Relaxed structures from a DFT study of an O vacancy near the interface of orthorhombic Hf0.5Zr0.5O2(100) on amorphous SiO2

They can include metastable forms and reference structures, such as a clean host or a free molecule. Learned potentials proposed many of the starting structures, and made any amorphous part.

A periodic cell (Hf50O347Si74Zr50, charge +1, net moment 1 μB), relaxed in HSE06:
521
Lattice="11.3553 11.343 0 -11.2586 11.343 0 0 0 25.8547" pbc="T T T"
O -1.609 7.979 0.023
O -1.57 19.323 0.025
O -0.098 10.249 0.06
O -0.058 21.596 0.059
O 2.886 5.996 0.159
O -6.347 7.643 0.234
O 4.959 7.648 0.242
O -4.504 12.402 0.179
O 6.792 12.41 0.192
O 2.931 17.34 0.167
O 0.355 6.777 0.324
O -4.033 8.839 0.254
O 7.27 8.845 0.266
O -1.939 13.229 0.291
O 9.362 13.234 0.296
O 0.394 18.121 0.325
O -8.854 10.917 0.373
O 2.459 10.92 0.384
O -6.352 15.475 0.422
O 4.945 15.471 0.419
Zr -2.184 4.122 0.961
Hf 1.101 4.972 0.962
Hf -7.745 9.286 1.046
Zr -8.842 13.17 0.962
Zr 2.468 13.173 0.957
Zr -2.14 15.463 0.96
Hf 1.144 16.313 0.953
Hf 3.563 9.291 1.063
Zr -0.005 8.587 1.207
Zr 0.037 19.933 1.205
Zr 4.65 5.841 1.301
Zr -4.466 10.682 1.279
Zr 6.836 10.689 1.287
Zr 4.701 17.183 1.299
Hf -3.072 7.393 1.404
Hf -0.791 11.941 1.441
Hf 10.511 11.944 1.442
Hf -5.337 14.121 1.372
Hf 5.964 14.125 1.377
Hf -3.03 18.737 1.41
O -2.509 10.743 1.757
O 8.792 10.747 1.761
O -7.011 12.956 1.788
O 4.294 12.954 1.793
O -0.389 3.71 1.855
O -4.71 6.2 1.876
O 1.866 8.454 1.899
O -0.344 15.054 1.853
O -4.669 17.547 1.885
O 1.911 19.804 1.89
O -5.983 10.09 2.401
O 5.327 10.088 2.417
O -3.565 14.669 2.441
O 2.07 14.749 2.448
O 7.744 14.669 2.444
O 0.932 1.089 2.463
O 2.024 3.401 2.463
O 0.985 12.432 2.464
O -2.411 5.61 2.595
O -1.395 7.927 2.567
O -2.369 16.953 2.596
O -1.35 19.272 2.568
O 3.212 5.583 2.666
O -7.148 7.92 2.656
O 4.161 7.917 2.67
O -0.27 10.227 2.698
O 3.263 16.93 2.663
O -0.228 21.572 2.696
O -4.777 12.364 2.756
O 6.528 12.366 2.758
O 0.716 6.151 2.944
O 0.761 17.498 2.939
O -3.813 8.696 2.957
O 7.493 8.69 2.972
O 3.023 10.742 3.036
O -8.289 10.752 3.031
O -5.958 15.38 3.02
O 5.35 15.386 3.013
O -1.507 1.629 3.113
O -1.458 12.972 3.109
Zr 0.263 2.847 3.622
Zr 2.43 7.324 3.62
Zr 4.647 11.85 3.619
Zr -6.665 11.85 3.609
Zr 0.312 14.191 3.616
Zr 2.475 18.671 3.61
Zr -4.241 5.115 3.654
Zr -2.032 9.693 3.723
Zr 9.268 9.697 3.726
Zr -4.197 16.46 3.659
Hf 3.441 4.076 4.027
Hf -0.991 6.299 4.021
Hf -5.65 8.592 3.953
Hf 5.656 8.592 3.971
Hf -10.048 10.883 3.98
Hf 1.266 10.88 3.985
Hf -3.3 13.158 4.025
Hf 8.005 13.157 4.027
Hf 3.482 15.422 4.018
Hf -0.947 17.646 4.016
O -0.945 4.247 4.533
O -5.463 6.539 4.474
O 5.84 6.536 4.491
O 1.272 8.794 4.515
O -3.184 11.107 4.536
O 8.117 11.107 4.542
O -7.731 13.336 4.476
O 3.57 13.335 4.472
O -0.901 15.594 4.526
O 1.319 20.145 4.509
O 0.524 1.283 5.031
O -6.224 10.346 5.018
O 5.078 10.347 5.038
O 0.576 12.625 5.029
O 2.771 5.816 5.132
O -1.715 8.093 5.059
O -3.946 14.905 5.064
O 7.361 14.906 5.066
O 2.815 17.163 5.119
O -1.674 19.441 5.059
O -2.819 5.825 5.222
O 1.742 14.895 5.233
O -2.776 17.174 5.224
O 1.7 3.548 5.255
O -7.344 8.082 5.258
O 3.963 8.083 5.278
O -0.575 10.375 5.275
O -0.53 21.723 5.277
O -5.038 12.641 5.364
O 6.258 12.639 5.35
O 0.205 6.533 5.726
O -4.316 8.828 5.656
O 6.981 8.829 5.675
O -8.815 11.101 5.71
O 2.49 11.091 5.72
O -6.557 15.611 5.739
O 4.748 15.612 5.713
O 0.248 17.886 5.714
O -2.062 13.378 5.753
O 9.238 13.376 5.759
Zr -2.186 4.084 6.298
Zr 4.578 6.35 6.288
Zr 0.099 8.629 6.27
Zr -4.43 10.881 6.28
Zr 6.862 10.891 6.291
Zr -8.939 13.139 6.284
Zr 2.374 13.144 6.281
Zr -2.133 15.43 6.291
Zr 4.635 17.687 6.272
Zr 0.137 19.978 6.266
Hf -3.165 7.43 6.583
Hf -7.648 9.681 6.591
Hf 3.661 9.683 6.623
Hf -0.869 11.979 6.597
Hf 10.424 11.979 6.609
Hf 1.425 16.488 6.649
Hf -3.121 18.78 6.587
Hf 1.378 5.139 6.668
Hf -5.39 14.222 6.673
Hf 5.916 14.227 6.663
O -4.867 6.257 7.107
O -4.826 17.596 7.124
O 1.981 19.926 7.134
O -0.348 3.995 7.181
O 1.938 8.565 7.151
O 8.685 10.849 7.188
O -2.615 10.868 7.19
O -7.118 13.108 7.199
O 4.193 13.1 7.196
O -0.297 15.343 7.171
O 0.833 1.15 7.594
O -1.393 7.962 7.643
O -5.899 10.245 7.631
O 0.891 12.489 7.592
O -1.356 19.32 7.64
O 3.159 5.667 7.712
O 5.418 10.24 7.663
O -3.625 14.791 7.713
O 7.684 14.789 7.72
O 3.203 17.02 7.688
O -2.518 5.7 7.84
O -0.254 10.227 7.825
O -2.468 17.049 7.833
O -0.21 21.577 7.832
O -7.026 7.994 7.852
O 4.281 7.988 7.886
O 2.054 14.753 7.933
O 1.998 3.413 7.984
O -4.737 12.512 8.005
O 6.577 12.514 7.99
O -3.766 8.597 8.301
O 7.529 8.569 8.336
O 0.819 17.644 8.333
O -1.529 1.776 8.425
O 0.78 6.276 8.358
O -8.231 10.841 8.363
O 3.082 10.836 8.376
O -1.457 13.121 8.407
O 5.305 15.327 8.413
O -6.004 15.31 8.489
Zr -4.354 5.232 8.896
Zr 2.518 7.433 8.898
Zr -2.051 9.743 8.874
Zr 9.233 9.752 8.883
Zr -6.53 11.98 8.948
Zr 0.258 14.245 8.939
Zr -4.304 16.598 8.889
Zr 2.558 18.799 8.869
Zr 0.166 2.897 8.954
Zr 4.801 11.991 8.964
Hf -10.079 10.848 9.148
Hf 1.234 10.834 9.149
Hf -1.077 6.425 9.18
Hf -5.59 8.716 9.242
Hf -1.033 17.782 9.168
Hf 5.712 8.709 9.303
Hf -3.272 13.256 9.309
Hf 3.487 15.402 9.34
Hf 3.42 4.04 9.371
Hf 7.983 13.286 9.354
O -5.584 6.633 9.669
O 5.686 6.587 9.715
O 1.236 8.779 9.664
O 1.293 20.15 9.667
O -0.987 4.37 9.837
O -0.917 15.723 9.809
O -2.94 11.291 9.981
O 8.327 11.298 9.987
O -7.693 13.332 10.001
O 3.603 13.334 9.996
O 0.648 1.237 10.1
O 0.703 12.578 10.097
O -1.677 8.168 10.23
O -6.104 10.469 10.214
O 2.796 17.195 10.248
O -1.641 19.516 10.23
O 2.766 5.825 10.305
O 5.175 10.478 10.251
O -2.883 5.994 10.391
O -0.563 10.39 10.37
O -3.914 15.051 10.37
O 7.35 15.07 10.404
O -2.837 17.331 10.391
O -0.523 21.739 10.362
O -7.399 8.22 10.52
O 3.913 8.212 10.573
O 6.253 12.81 10.634
O 1.673 14.911 10.618
O 1.62 3.559 10.683
O -4.99 12.76 10.657
O -4.233 8.996 10.894
O 7.033 8.98 10.947
O 0.032 6.57 11.017
O 4.726 15.685 11.042
O 0.068 17.913 11.006
O 2.275 10.867 11.122
O -2.075 13.594 11.127
O -2.153 2.239 11.15
O -8.956 10.925 11.153
O -6.623 15.589 11.25
Zr 4.525 17.779 11.421
Zr 0.172 20.027 11.443
Zr -2.282 4.306 11.492
Zr 4.451 6.433 11.502
Zr 0.152 8.683 11.454
Zr 2.236 12.92 11.507
Zr -9.094 12.955 11.524
Zr -2.155 15.661 11.48
Zr -4.542 10.897 11.676
Zr 6.741 10.986 11.69
Hf -1.273 11.784 11.655
Hf 10.016 11.769 11.658
Hf -3.037 7.583 11.812
Hf 1.315 16.643 11.845
Hf -3.014 18.928 11.832
Hf 1.228 5.288 11.907
Hf -5.189 14.384 11.902
O -4.911 6.471 12.137
Hf 5.947 14.411 12.108
O 6.393 6.424 12.154
O 1.844 8.259 12.293
Hf -7.944 9.504 12.303
Hf 3.359 9.547 12.319
O 1.871 19.614 12.274
O -0.493 4.037 12.545
O -0.367 15.372 12.508
O 0.246 1.522 12.589
O 8.452 11.143 12.604
O -2.886 11.245 12.609
O 0.327 12.86 12.587
O 3.094 17.213 12.828
O 3.022 5.796 12.93
O -1.406 8.215 12.882
O -0.377 10.372 12.945
O -1.365 19.565 12.879
O -0.293 21.705 12.934
O -2.538 5.861 12.983
O -6.201 10.633 13.024
O 3.523 12.356 12.956
O -2.447 17.191 12.977
O -6.67 7.862 13.138
O 5.173 10.422 13.093
O 6.133 12.639 13.141
O -7.811 12.682 13.051
O 4.629 7.767 13.203
O -3.786 15.213 13.166
O 7.466 15.23 13.219
O -5.263 12.931 13.273
O 1.951 14.654 13.262
Si 0.173 2.88 13.437
O 1.76 3.36 13.397
Si 0.342 14.24 13.404
Si -5.184 7.356 13.533
O 7.309 8.316 13.538
O -4.027 8.43 13.453
Si 6.126 7.275 13.578
O 4.576 14.785 13.567
O 0.768 5.966 13.772
Si 4.839 11.881 13.787
Si -6.513 12.055 13.798
O 0.88 17.233 13.756
Si -0.983 9.314 14.027
Si -0.917 20.658 14.019
Si -3.518 5.23 14.135
O -8.595 9.915 14.148
Si -3.423 16.53 14.116
O 2.702 9.912 14.174
Si 2.35 17.508 14.314
Si 2.231 6.185 14.373
Si 3.214 14.881 14.385
Si 2.953 3.535 14.579
O -4.81 6.155 14.591
O -4.761 17.376 14.596
O 0.306 8.778 14.817
O 0.371 20.095 14.797
O -0.437 2.624 14.86
O -0.221 14.046 14.852
O -2.122 9.614 15.132
O 9.22 9.625 15.14
O 2.532 7.509 15.214
Si 1.87 8.994 15.191
O 2.953 16.267 15.164
O 2.612 18.836 15.165
Si 1.937 20.317 15.157
O 2.704 4.946 15.322
O 4.792 12.041 15.409
O -6.596 12.078 15.43
O -2.657 5.03 15.478
O 2.892 13.72 15.468
O -2.56 16.336 15.46
O -8.565 13.701 15.659
O -10.961 11.631 15.994
O 0.362 11.662 15.986
Si -0.351 1.74 16.215
Si -0.233 13.14 16.189
Si -7.243 13.183 16.446
Si 4.123 13.192 16.37
O -1.76 18.704 16.432
O -1.811 7.377 16.453
O 5.067 14.517 16.533
Si -2.117 8.964 16.634
O -1.792 12.972 16.567
O -6.297 14.515 16.572
Si -2.038 20.293 16.631
Si -1.94 5.794 16.728
O -9.503 9.585 16.67
O 1.77 9.609 16.703
O 9.473 12.864 16.662
Si -1.873 17.122 16.714
O -0.555 5.022 17.053
O -0.478 16.379 17.06
Si 0.516 10.528 17.157
Si 0.6 21.833 17.152
O 0.445 2.633 17.299
O 0.553 13.998 17.308
O -3.832 14.399 17.316
O 7.493 14.426 17.331
O -3.542 9.16 17.432
O 7.801 9.157 17.434
O -0.877 9.701 17.391
O -0.784 20.995 17.4
Si -2.599 13.527 17.846
Si -5.276 14.931 17.766
Si 6.037 14.947 17.753
O -7.604 12.711 17.949
O 3.691 12.75 17.871
Si 8.674 13.514 17.902
Si -0.29 3.819 18.121
O -2.727 5.593 18.104
Si -0.211 15.172 18.12
O 6.096 16.523 18.143
O -2.681 16.913 18.078
O -5.209 16.506 18.152
O -10.416 11.305 18.509
O 0.806 11.361 18.516
O -1.637 3.115 18.714
O -3.158 12.277 18.683
O -1.571 14.464 18.685
O 8.041 12.32 18.765
Si -4.258 8.927 18.901
Si 7.084 8.916 18.9
Si -4.019 5.825 19.005
O 5.551 14.118 19.046
Si -3.957 17.151 19
O -5.732 14.104 19.071
O -5.87 9.068 19.197
O 5.472 9.069 19.188
O 0.614 4.326 19.331
O -4.028 7.393 19.302
O 7.3 7.378 19.293
Si 4.26 13.199 19.342
O 0.671 15.677 19.346
Si -7.012 13.183 19.4
O 1.266 6.883 19.682
O 1.296 18.243 19.7
O 7.81 9.942 19.915
O -3.546 9.968 19.907
O 0.573 9.363 20.035
Si 0.296 10.934 19.99
O 10.07 11.276 20.032
Si -2.824 11.405 19.996
Si 8.489 11.399 20.009
Si 0.362 22.29 19.976
O 4.73 11.889 20.134
O 0.579 20.714 20.1
O -1.259 11.204 20.151
O -6.521 11.882 20.188
O -3.886 5.06 20.411
Si 1.132 5.422 20.367
O -8.243 8.712 20.421
O 3.088 8.696 20.4
O -7.976 13.983 20.438
O 3.3 14 20.388
O -3.825 16.393 20.413
Si 1.188 16.776 20.377
Si 1.548 8.219 20.556
Si -6.639 8.785 20.621
Si 4.689 8.794 20.605
Si 1.575 19.572 20.585
O 2.596 5.07 20.912
O 2.662 16.435 20.906
O 1.028 11.746 21.158
O -10.287 11.772 21.153
O -6.211 15.72 21.238
O 5.101 15.673 21.241
O -3.303 12.237 21.268
O 8.069 12.16 21.343
O -6.126 7.436 21.36
O 5.205 7.457 21.361
Si 3.581 15.238 21.43
Si 3.542 3.904 21.453
O 0.17 5.525 21.669
O -6.273 9.918 21.724
O 5.042 9.945 21.692
Si 4.72 11.514 21.713
Si 6.611 15.939 21.694
Si -4.698 15.958 21.7
O 0.227 16.857 21.682
Si -6.574 11.49 21.76
O 1.055 7.943 22.079
O 1.106 19.276 22.11
O 7.276 14.58 22.234
O -4.078 14.591 22.268
O -8.009 11.759 22.389
O 3.302 11.776 22.38
Si -4.035 12.998 22.45
Si 7.287 12.989 22.445
O 5.79 12.398 22.537
Si -9.581 11.984 22.575
Si 1.728 11.974 22.577
O -5.51 12.362 22.605
O -4.813 5.75 22.831
Si 0.454 6.628 22.829
O -4.751 17.117 22.832
Si 0.498 17.958 22.844
Si -5.839 7.005 22.897
Si 5.478 7.026 22.899
O 3.336 3.675 23.048
O 3.36 15.004 23.023
O 1.377 2.115 23.173
O 1.407 13.444 23.175
O 4.105 6.683 23.664
O -0.896 6.769 23.698
O -10.088 10.909 23.687
O 1.239 10.894 23.693
O 4.146 18.007 23.667
O -0.858 18.105 23.701
O -5.124 8.197 23.754
O 6.183 8.219 23.762
O -3.162 12.755 23.796
O 8.12 12.753 23.814
O 1.625 6.231 23.852
O 1.665 17.554 23.869
Si 2.486 2.84 24.148
Si 2.521 14.177 24.137
Si 2.839 6.941 24.67
Si 2.884 18.274 24.672
O -7.962 13.075 24.981
O 3.339 13.077 24.974
O 2.68 8.466 25.18
O 2.728 19.803 25.169
Si -1.103 6.439 25.285
Si -5.412 8.666 25.254
Si 5.892 8.675 25.264
Si -10.167 11.09 25.273
Si 1.15 11.085 25.277
Si -3.318 13.246 25.299
Si 7.978 13.253 25.311
Si -1.065 17.783 25.289
O 1.861 3.568 25.513
O -0.615 4.797 25.547
O 1.902 14.912 25.501
O -0.575 16.139 25.545
O -6.082 10.091 25.637
O 5.222 10.098 25.653
O -3.81 14.743 25.666
O 7.492 14.752 25.674
O 0.591 1.21 25.799
O -2.651 5.893 25.836
O 0.644 12.548 25.798
O -2.611 17.236 25.842
